Relaxed crystal structures

CrTe2 (R-3m), relaxed in r2SCAN:
{"group": "R-3m", "cell": {"a": 3.813, "c": 19.677}, "sites": [["Cr", "3a", 0, 0, 0], ["Te", "6c", 0, 0, 0.2531]]}
